Relaxed structures: Ni2SnSb

In Ni2SnSb, one Sb atom in 8 was replaced by Al, As or Cd. All runs used one cell of 32 atoms, in which the atoms and the lattice relaxed.

Ni2SnSb (Pmmn), relaxed in r2SCAN:
{"group": "Pmmn", "origin": 2, "cell": {"a": 3.97, "b": 5.059, "c": 6.771}, "sites": [["Ni", "4e", 0.25, 0.5011, 0.2435], ["Sb", "2b", 0.25, 0.75, 0.9102], ["Sn", "2a", 0.25, 0.25, 0.5819]]}

Ni2SnSb (Pmmn), relaxed in PBEsol:
{"group": "Pmmn", "origin": 2, "cell": {"a": 3.95, "b": 5.026, "c": 6.744}, "sites": [["Ni", "4e", 0.25, 0.501, 0.2437], ["Sb", "2b", 0.25, 0.75, 0.9107], ["Sn", "2a", 0.25, 0.25, 0.5818]]}

Ni2SnSb (Pmmn), relaxed in HSE06:
{"group": "Pmmn", "origin": 2, "cell": {"a": 3.904, "b": 5.178, "c": 6.665}, "sites": [["Ni", "4e", 0.25, 0.5012, 0.2423], ["Sb", "2b", 0.25, 0.75, 0.9104], ["Sn", "2a", 0.25, 0.25, 0.5814]]}

Al substituting for Sb in Ni2SnSb (Pmmn), 1 in 8, relaxed in r2SCAN:
{"group": "Fmm2", "cell": {"a": 10.077, "b": 15.742, "c": 13.562}, "sites": [["Al", "4a", 0, 0, 0.2073], ["Ni", "8d", 0.1227, 0, 0.3719], ["Ni", "8d", 0.1252, 0, 0.8709], ["Ni", "16e", 0.1231, 0.1231, 0.1293], ["Ni", "16e", 0.1251, 0.2476, 0.8714], ["Ni", "16e", 0.1261, 0.1255, 0.6279], ["Sb", "4a", 0, 0, 0.7054], ["Sb", "8c", 0, 0.2492, 0.206], ["Sb", "16e", 0.2443, 0.1234, 0.2929], ["Sn", "8b", 0.25, 0.25, 0.0403], ["Sn", "8c", 0, 0.1237, 0.9609], ["Sn", "8c", 0, 0.1255, 0.4587], ["Sn", "8d", 0.2454, 0, 0.042]]}

Al substituting for Sb in Ni2SnSb (Pmmn), 1 in 8, relaxed in PBEsol:
{"group": "Fmm2", "cell": {"a": 10.017, "b": 15.672, "c": 13.501}, "sites": [["Al", "4a", 0, 0, 0.2074], ["Ni", "8d", 0.1228, 0, 0.3717], ["Ni", "8d", 0.1252, 0, 0.871], ["Ni", "16e", 0.1232, 0.123, 0.1292], ["Ni", "16e", 0.1251, 0.2477, 0.8715], ["Ni", "16e", 0.1259, 0.1254, 0.6279], ["Sb", "4a", 0, 0, 0.7055], ["Sb", "8c", 0, 0.2492, 0.2062], ["Sb", "16e", 0.245, 0.1235, 0.2929], ["Sn", "8b", 0.25, 0.25, 0.0405], ["Sn", "8c", 0, 0.1237, 0.9608], ["Sn", "8c", 0, 0.1255, 0.4587], ["Sn", "8d", 0.2461, 0, 0.0418]]}

Al substituting for Sb in Ni2SnSb (Pmmn), 1 in 8, relaxed in HSE06:
{"group": "Fmm2", "cell": {"a": 10.168, "b": 15.608, "c": 13.426}, "sites": [["Al", "4a", 0, 0, 0.2077], ["Ni", "8d", 0.1231, 0, 0.3714], ["Ni", "8d", 0.1253, 0, 0.8707], ["Ni", "16e", 0.1232, 0.1227, 0.1299], ["Ni", "16e", 0.1251, 0.2473, 0.8709], ["Ni", "16e", 0.1261, 0.1257, 0.6282], ["Sb", "4a", 0, 0, 0.7053], ["Sb", "8c", 0, 0.2487, 0.2057], ["Sb", "16e", 0.2452, 0.1236, 0.293], ["Sn", "8b", 0.25, 0.25, 0.0401], ["Sn", "8c", 0, 0.1236, 0.9613], ["Sn", "8c", 0, 0.1255, 0.4581], ["Sn", "8d", 0.2464, 0, 0.0422]]}

As substituting for Sb in Ni2SnSb (Pmmn), 1 in 8, relaxed in r2SCAN:
{"group": "Fmm2", "cell": {"a": 10.123, "b": 15.78, "c": 13.47}, "sites": [["As", "4a", 0, 0, 0.2047], ["Ni", "8d", 0.1219, 0, 0.3629], ["Ni", "8d", 0.1247, 0, 0.8721], ["Ni", "16e", 0.1232, 0.1184, 0.1318], ["Ni", "16e", 0.1245, 0.2498, 0.373], ["Ni", "16e", 0.1256, 0.1258, 0.6277], ["Sb", "4a", 0, 0, 0.7049], ["Sb", "8c", 0, 0.2481, 0.2054], ["Sb", "16e", 0.248, 0.1255, 0.795], ["Sn", "8b", 0.25, 0.25, 0.043], ["Sn", "8c", 0, 0.1237, 0.4578], ["Sn", "8c", 0, 0.1248, 0.9607], ["Sn", "8d", 0.2462, 0, 0.5384]]}

As substituting for Sb in Ni2SnSb (Pmmn), 1 in 8, relaxed in PBEsol:
{"group": "Fmm2", "cell": {"a": 10.052, "b": 15.701, "c": 13.422}, "sites": [["As", "4a", 0, 0, 0.2049], ["Ni", "8d", 0.122, 0, 0.3629], ["Ni", "8d", 0.1247, 0, 0.8722], ["Ni", "16e", 0.1233, 0.1183, 0.1317], ["Ni", "16e", 0.1245, 0.2499, 0.3731], ["Ni", "16e", 0.1255, 0.1258, 0.6276], ["Sb", "4a", 0, 0, 0.7052], ["Sb", "8c", 0, 0.248, 0.2056], ["Sb", "16e", 0.2481, 0.1255, 0.7947], ["Sn", "8b", 0.25, 0.25, 0.043], ["Sn", "8c", 0, 0.1236, 0.4579], ["Sn", "8c", 0, 0.1248, 0.9609], ["Sn", "8d", 0.2463, 0, 0.5383]]}

As substituting for Sb in Ni2SnSb (Pmmn), 1 in 8, relaxed in HSE06:
{"group": "Fmm2", "cell": {"a": 10.358, "b": 15.516, "c": 13.268}, "sites": [["As", "4a", 0, 0, 0.2051], ["Ni", "8d", 0.1214, 0, 0.3618], ["Ni", "8d", 0.1247, 0, 0.8718], ["Ni", "16e", 0.1229, 0.1179, 0.1325], ["Ni", "16e", 0.1244, 0.2498, 0.3724], ["Ni", "16e", 0.1255, 0.126, 0.6283], ["Sb", "4a", 0, 0, 0.7051], ["Sb", "8c", 0, 0.2478, 0.2056], ["Sb", "16e", 0.248, 0.1254, 0.7947], ["Sn", "8b", 0.25, 0.25, 0.043], ["Sn", "8c", 0, 0.1238, 0.4581], ["Sn", "8c", 0, 0.1246, 0.9609], ["Sn", "8d", 0.2454, 0, 0.5379]]}

Cd substituting for Sb in Ni2SnSb (Pmmn), 1 in 8, relaxed in r2SCAN:
{"group": "Fmm2", "cell": {"a": 10.098, "b": 15.799, "c": 13.631}, "sites": [["Cd", "4a", 0, 0, 0.2077], ["Ni", "8d", 0.1245, 0, 0.8707], ["Ni", "8d", 0.1262, 0, 0.3796], ["Ni", "16e", 0.1248, 0.2475, 0.8706], ["Ni", "16e", 0.1259, 0.1249, 0.6281], ["Ni", "16e", 0.1266, 0.1291, 0.1262], ["Sb", "4a", 0, 0, 0.7056], ["Sb", "8c", 0, 0.2495, 0.7058], ["Sb", "16e", 0.2435, 0.1234, 0.2931], ["Sn", "8b", 0.25, 0.25, 0.038], ["Sn", "8c", 0, 0.1238, 0.9605], ["Sn", "8c", 0, 0.126, 0.4594], ["Sn", "8d", 0.2424, 0, 0.0435]]}

Cd substituting for Sb in Ni2SnSb (Pmmn), 1 in 8, relaxed in PBEsol:
{"group": "Fmm2", "cell": {"a": 10.033, "b": 15.725, "c": 13.565}, "sites": [["Cd", "4a", 0, 0, 0.2077], ["Ni", "8d", 0.1246, 0, 0.8707], ["Ni", "8d", 0.126, 0, 0.3793], ["Ni", "16e", 0.1249, 0.2476, 0.8706], ["Ni", "16e", 0.1258, 0.1248, 0.6281], ["Ni", "16e", 0.1263, 0.1289, 0.1262], ["Sb", "4a", 0, 0, 0.7058], ["Sb", "8c", 0, 0.2494, 0.706], ["Sb", "16e", 0.2438, 0.1233, 0.293], ["Sn", "8b", 0.25, 0.25, 0.0382], ["Sn", "8c", 0, 0.1238, 0.9602], ["Sn", "8c", 0, 0.1261, 0.4594], ["Sn", "8d", 0.2427, 0, 0.0435]]}

Cd substituting for Sb in Ni2SnSb (Pmmn), 1 in 8, relaxed in HSE06:
{"group": "Fmm2", "cell": {"a": 10.168, "b": 15.665, "c": 13.53}, "sites": [["Cd", "4a", 0, 0, 0.2085], ["Ni", "8d", 0.1245, 0, 0.8706], ["Ni", "8d", 0.127, 0, 0.3801], ["Ni", "16e", 0.1249, 0.2473, 0.8699], ["Ni", "16e", 0.1257, 0.125, 0.6284], ["Ni", "16e", 0.1269, 0.1293, 0.1265], ["Sb", "4a", 0, 0, 0.706], ["Sb", "8c", 0, 0.2496, 0.7056], ["Sb", "16e", 0.2442, 0.1233, 0.2929], ["Sn", "8b", 0.25, 0.25, 0.0374], ["Sn", "8c", 0, 0.124, 0.9607], ["Sn", "8c", 0, 0.1261, 0.459], ["Sn", "8d", 0.2426, 0, 0.0442]]}
